Relaxed surfaces of WAlB (Cmcm)

Miller indices refer to the conventional cell with roughly a = 3.2 Å, b = 13.9 Å, c = 3.1 Å. A slab's termination, or an adsorbate's site, needn't be the most stable one. Unless it was free, the lattice is the bulk crystal's, which may come from another functional.

A (010) slab with H added as an adsorbate (Al16B16HW16), relaxed in RPBE with the first 32 atoms held:
49
Lattice="0 6.4727 0 -6.2697 -3.2363 0 0 0 27.3953" pbc="T T F"
Al -3.919 0 6.083
Al -0.784 0 6.083
Al -3.919 3.236 6.083
Al -0.784 3.236 6.083
W -5.486 -1.618 7.701
W -5.486 1.618 7.701
W -2.351 1.618 7.701
W -2.351 4.854 7.701
B -3.919 0 8.428
B -0.784 0 8.428
B -3.919 3.236 8.428
B -0.784 3.236 8.428
B -5.486 0 9.406
B -2.351 0 9.406
B -5.486 3.236 9.406
B -2.351 3.236 9.406
W -3.919 -1.618 10.193
W -3.919 1.618 10.193
W -0.784 1.618 10.193
W -0.784 4.854 10.193
Al -5.486 0 11.737
Al -2.351 0 11.737
Al -5.486 3.236 11.737
Al -2.351 3.236 11.737
Al -3.919 -1.618 13.158
Al -3.919 1.618 13.158
Al -0.784 1.618 13.158
Al -0.784 4.854 13.158
W -5.486 0 14.703
W -2.351 0 14.703
W -5.486 3.236 14.703
W -2.351 3.236 14.703
B -3.918 -1.618 15.496
B -3.921 1.618 15.492
B -0.784 1.618 15.496
B -0.782 4.854 15.492
B -5.486 -1.618 16.469
B -5.486 1.618 16.456
B -2.362 1.618 16.457
B -2.34 4.854 16.457
W -3.935 -0.007 17.209
W -0.767 0.007 17.209
W -3.935 3.244 17.209
W -0.767 3.229 17.209
Al -5.486 1.618 18.77
Al -2.352 1.618 18.774
Al -2.35 4.854 18.774
Al -5.486 -1.618 18.998
H -5.486 -1.618 20.604
